Relaxed structures from a DFT study of atomic F adsorbed on Ir(211) precovered with 16.4 B per nm²

They can include metastable forms and reference structures, such as a clean host or a free molecule. Learned potentials proposed many of the starting structures, and made any amorphous part.

A slab (B18FIr72), relaxed in rev-vdW-DF2 with the first 36 atoms held:
91
Lattice="10.5678 0 0 -2.1136 10.3543 0 0 0 25" pbc="T T F"
Ir 9.511 0.863 6
Ir 7.397 2.589 6
Ir 5.284 4.314 6
Ir 3.17 6.04 6
Ir 1.057 7.766 6
Ir -1.057 9.492 6
Ir 3.523 0 6.788
Ir 1.409 1.726 6.788
Ir -0.705 3.451 6.788
Ir 7.75 5.177 6.788
Ir 5.636 6.903 6.788
Ir 3.523 8.629 6.788
Ir 5.988 0.863 7.575
Ir 3.875 2.589 7.575
Ir 1.761 4.314 7.575
Ir -0.352 6.04 7.575
Ir 8.102 7.766 7.575
Ir 5.988 9.492 7.575
Ir 0 0 8.363
Ir 8.454 1.726 8.363
Ir 6.341 3.451 8.363
Ir 4.227 5.177 8.363
Ir 2.114 6.903 8.363
Ir 0 8.629 8.363
Ir 2.466 0.863 9.151
Ir 0.352 2.589 9.151
Ir 8.806 4.314 9.151
Ir 6.693 6.04 9.151
Ir 4.579 7.766 9.151
Ir 2.466 9.492 9.151
Ir 7.045 0 9.938
Ir 4.932 1.726 9.938
Ir 2.818 3.451 9.938
Ir 0.705 5.177 9.938
Ir -1.409 6.903 9.938
Ir 7.045 8.629 9.938
Ir 9.503 0.847 10.688
Ir 7.387 2.569 10.682
Ir 5.284 4.31 10.693
Ir 3.15 6.027 10.685
Ir 1.041 7.76 10.68
Ir -1.065 9.479 10.687
Ir 3.496 0.001 11.482
Ir 1.405 1.703 11.502
Ir -0.696 3.428 11.479
Ir 7.735 5.19 11.463
Ir 5.642 6.886 11.474
Ir 3.497 8.617 11.458
Ir 5.988 0.864 12.276
Ir 3.885 2.606 12.264
Ir 1.761 4.308 12.266
Ir -0.367 6.021 12.26
Ir 8.063 7.712 12.325
Ir 5.962 9.464 12.255
Ir 6.368 3.466 13.023
Ir 4.228 5.18 13.022
Ir 8.454 1.74 13.137
Ir 2.135 6.911 13.114
Ir 0.05 8.711 13.148
Ir 0.028 0.036 13.177
Ir 8.788 4.267 13.738
Ir 4.544 7.737 13.747
Ir 2.487 9.511 13.841
Ir 0.339 2.608 13.877
Ir 2.472 0.897 13.965
B -1.698 8.64 14.278
B 8.975 0.188 14.444
B 0.468 7.138 14.388
Ir 5.008 1.861 14.67
Ir 0.779 5.147 14.763
Ir 6.874 8.486 14.817
Ir 6.976 0.105 14.878
B 5.179 3.934 14.88
Ir 6.59 5.445 14.946
Ir 9.052 6.676 14.863
Ir 3.08 3.782 15.008
B 7.103 2.238 15.249
B 4.439 5.601 15.265
B 2.638 5.94 15.316
B 7.86 3.731 15.633
B 1.646 2.197 15.663
B 5.444 7.032 15.74
B 4.225 0.139 15.81
B 3.221 1.554 15.842
B 9.558 4.226 15.805
B 3.677 7.265 15.777
B 0.362 3.22 15.92
B 4.776 8.568 15.899
B 3.162 9.167 15.876
B 8.178 5.367 16.438
F 8.064 5.671 17.736

A slab (B18FIr72), relaxed in rev-vdW-DF2 with the first 36 atoms held:
91
Lattice="10.5678 0 0 -2.1136 10.3543 0 0 0 25" pbc="T T F"
Ir 9.511 0.863 6
Ir 7.397 2.589 6
Ir 5.284 4.314 6
Ir 3.17 6.04 6
Ir 1.057 7.766 6
Ir -1.057 9.492 6
Ir 3.523 0 6.788
Ir 1.409 1.726 6.788
Ir -0.705 3.451 6.788
Ir 7.75 5.177 6.788
Ir 5.636 6.903 6.788
Ir 3.523 8.629 6.788
Ir 5.988 0.863 7.575
Ir 3.875 2.589 7.575
Ir 1.761 4.314 7.575
Ir -0.352 6.04 7.575
Ir 8.102 7.766 7.575
Ir 5.988 9.492 7.575
Ir 0 0 8.363
Ir 8.454 1.726 8.363
Ir 6.341 3.451 8.363
Ir 4.227 5.177 8.363
Ir 2.114 6.903 8.363
Ir 0 8.629 8.363
Ir 2.466 0.863 9.151
Ir 0.352 2.589 9.151
Ir 8.806 4.314 9.151
Ir 6.693 6.04 9.151
Ir 4.579 7.766 9.151
Ir 2.466 9.492 9.151
Ir 7.045 0 9.938
Ir 4.932 1.726 9.938
Ir 2.818 3.451 9.938
Ir 0.705 5.177 9.938
Ir -1.409 6.903 9.938
Ir 7.045 8.629 9.938
Ir 9.498 0.851 10.686
Ir 7.397 2.567 10.674
Ir 5.293 4.31 10.682
Ir 3.153 6.026 10.673
Ir 1.048 7.758 10.68
Ir -1.063 9.48 10.689
Ir 1.395 1.705 11.499
Ir -0.695 3.448 11.484
Ir 7.743 5.183 11.478
Ir 5.645 6.896 11.468
Ir 3.505 8.62 11.466
Ir 1.377 10.351 11.505
Ir 5.984 0.861 12.283
Ir 3.886 2.6 12.263
Ir 1.767 4.318 12.27
Ir -0.364 6.032 12.261
Ir 8.063 7.731 12.304
Ir 5.965 9.464 12.251
Ir 6.363 3.431 13.008
Ir 4.255 5.189 12.992
Ir 8.454 1.743 13.117
Ir 2.135 6.909 13.072
Ir 0.019 0.045 13.177
Ir 0.027 8.701 13.158
Ir 0.364 2.639 13.848
Ir 8.799 4.26 13.778
Ir 4.534 7.728 13.796
Ir 2.445 9.551 13.931
Ir 2.437 0.909 14.005
B 0.556 7.112 14.385
B 8.982 0.242 14.458
B -1.59 8.875 14.479
Ir 9.114 6.835 14.703
Ir 5.015 1.824 14.757
B 5.182 3.931 14.775
Ir 6.938 8.54 14.793
Ir 7.022 0.074 14.95
Ir 3.084 3.809 14.947
Ir 0.773 5.141 14.88
Ir 6.61 5.404 14.9
B 4.448 5.615 15.181
B 7.051 2.14 15.406
B 2.649 5.849 15.516
B 3.448 8.76 15.47
B 3.7 0.085 15.638
B 1.6 2.242 15.673
B 7.799 3.654 15.653
B 3.224 1.875 15.766
B 5.592 6.953 15.76
B 8.429 5.248 15.876
B 3.837 7.146 15.882
B 0.247 3.036 16
B 9.583 4.051 15.969
B 5.03 8.505 15.983
F 1.301 9.841 16.809

A slab (B18FIr72), relaxed in rev-vdW-DF2 with the first 36 atoms held:
91
Lattice="10.5678 0 0 -2.1136 10.3543 0 0 0 25" pbc="T T F"
Ir 9.511 0.863 6
Ir 7.397 2.589 6
Ir 5.284 4.314 6
Ir 3.17 6.04 6
Ir 1.057 7.766 6
Ir -1.057 9.492 6
Ir 3.523 0 6.788
Ir 1.409 1.726 6.788
Ir -0.705 3.451 6.788
Ir 7.75 5.177 6.788
Ir 5.636 6.903 6.788
Ir 3.523 8.629 6.788
Ir 5.988 0.863 7.575
Ir 3.875 2.589 7.575
Ir 1.761 4.314 7.575
Ir -0.352 6.04 7.575
Ir 8.102 7.766 7.575
Ir 5.988 9.492 7.575
Ir 0 0 8.363
Ir 8.454 1.726 8.363
Ir 6.341 3.451 8.363
Ir 4.227 5.177 8.363
Ir 2.114 6.903 8.363
Ir 0 8.629 8.363
Ir 2.466 0.863 9.151
Ir 0.352 2.589 9.151
Ir 8.806 4.314 9.151
Ir 6.693 6.04 9.151
Ir 4.579 7.766 9.151
Ir 2.466 9.492 9.151
Ir 7.045 0 9.938
Ir 4.932 1.726 9.938
Ir 2.818 3.451 9.938
Ir 0.705 5.177 9.938
Ir -1.409 6.903 9.938
Ir 7.045 8.629 9.938
Ir 9.5 0.852 10.687
Ir 7.397 2.566 10.685
Ir 5.292 4.311 10.679
Ir 3.153 6.024 10.667
Ir 1.049 7.758 10.678
Ir -1.064 9.48 10.688
Ir 1.397 1.71 11.501
Ir -0.702 3.441 11.489
Ir 7.743 5.184 11.476
Ir 5.646 6.896 11.471
Ir 3.505 8.622 11.482
Ir 1.383 10.346 11.519
Ir 5.967 9.466 12.247
Ir 5.982 0.856 12.26
Ir 3.888 2.601 12.256
Ir 1.765 4.32 12.272
Ir -0.364 6.037 12.259
Ir 8.065 7.738 12.301
Ir 6.369 3.426 13.035
Ir 4.249 5.182 12.983
Ir 2.13 6.908 13.059
Ir 0.009 0.056 13.191
Ir 8.428 1.723 13.203
Ir 0.02 8.716 13.167
Ir 8.819 4.288 13.766
Ir 4.543 7.697 13.804
Ir 2.458 0.931 13.905
Ir 0.364 2.648 13.865
Ir 2.414 9.543 13.914
B 0.574 7.135 14.399
B -1.575 8.901 14.504
B 9.035 0.263 14.553
Ir 4.991 1.796 14.731
Ir 9.121 6.856 14.695
B 5.172 3.94 14.772
Ir 6.944 8.562 14.777
Ir 3.079 3.799 14.94
Ir 0.782 5.168 14.91
Ir 6.633 5.4 14.909
Ir 7.005 0.045 14.97
B 7.166 2.233 15.136
B 4.46 5.617 15.162
B 3.434 8.726 15.47
B 2.661 5.819 15.574
B 3.198 1.829 15.682
B 1.605 2.178 15.684
B 7.844 3.687 15.659
B 5.618 6.934 15.769
B 8.476 5.264 15.87
B 3.854 7.128 15.901
B 4.949 0.099 15.982
B 0.27 3.02 15.998
B 9.617 4.052 15.985
B 5.051 8.467 15.954
F 2.438 10.312 17.254

A slab (B18Ir72), relaxed in rev-vdW-DF2 with the first 36 atoms held:
90
Lattice="10.5678 0 0 -2.1136 10.3543 0 0 0 25" pbc="T T F"
Ir 9.511 0.863 6
Ir 7.397 2.589 6
Ir 5.284 4.314 6
Ir 3.17 6.04 6
Ir 1.057 7.766 6
Ir -1.057 9.492 6
Ir 3.523 0 6.788
Ir 1.409 1.726 6.788
Ir -0.705 3.451 6.788
Ir 7.75 5.177 6.788
Ir 5.636 6.903 6.788
Ir 3.523 8.629 6.788
Ir 5.988 0.863 7.575
Ir 3.875 2.589 7.575
Ir 1.761 4.314 7.575
Ir -0.352 6.04 7.575
Ir 8.102 7.766 7.575
Ir 5.988 9.492 7.575
Ir 0 0 8.363
Ir 8.454 1.726 8.363
Ir 6.341 3.451 8.363
Ir 4.227 5.177 8.363
Ir 2.114 6.903 8.363
Ir 0 8.629 8.363
Ir 2.466 0.863 9.151
Ir 0.352 2.589 9.151
Ir 8.806 4.314 9.151
Ir 6.693 6.04 9.151
Ir 4.579 7.766 9.151
Ir 2.466 9.492 9.151
Ir 7.045 0 9.938
Ir 4.932 1.726 9.938
Ir 2.818 3.451 9.938
Ir 0.705 5.177 9.938
Ir -1.409 6.903 9.938
Ir 7.045 8.629 9.938
Ir 9.498 0.851 10.685
Ir 7.396 2.568 10.676
Ir 5.288 4.311 10.684
Ir 3.153 6.023 10.674
Ir 1.049 7.757 10.678
Ir -1.066 9.481 10.686
Ir 1.394 1.711 11.485
Ir -0.696 3.445 11.489
Ir 7.738 5.184 11.476
Ir 5.64 6.893 11.477
Ir 3.5 8.623 11.479
Ir 1.383 10.347 11.499
Ir 5.989 0.863 12.28
Ir 3.889 2.604 12.261
Ir 1.764 4.317 12.272
Ir -0.366 6.032 12.257
Ir 8.062 7.731 12.304
Ir 5.965 9.462 12.254
Ir 6.366 3.45 12.992
Ir 4.24 5.18 13.007
Ir 8.452 1.75 13.134
Ir 2.128 6.902 13.059
Ir 0.017 8.7 13.141
Ir 0.028 0.06 13.174
Ir 8.805 4.272 13.773
Ir 4.517 7.722 13.803
Ir 0.37 2.645 13.861
Ir 2.439 0.942 13.962
Ir 2.424 9.509 13.964
B 0.566 7.12 14.389
B 8.987 0.227 14.452
B -1.599 8.867 14.458
Ir 5.068 1.855 14.715
Ir 9.128 6.832 14.704
B 5.192 3.924 14.844
Ir 6.937 8.523 14.782
Ir 7.025 0.059 14.926
Ir 0.799 5.146 14.885
Ir 6.618 5.393 14.913
Ir 3.097 3.751 14.972
B 4.454 5.59 15.198
B 7.114 2.141 15.331
B 3.792 0.255 15.472
B 2.673 5.792 15.541
B 3.436 8.761 15.53
B 1.617 2.243 15.71
B 7.834 3.648 15.651
B 5.597 6.946 15.758
B 3.199 1.736 15.879
B 8.44 5.249 15.88
B 3.843 7.13 15.885
B 0.253 3.037 16
B 9.602 4.064 15.975
B 5.033 8.495 15.978
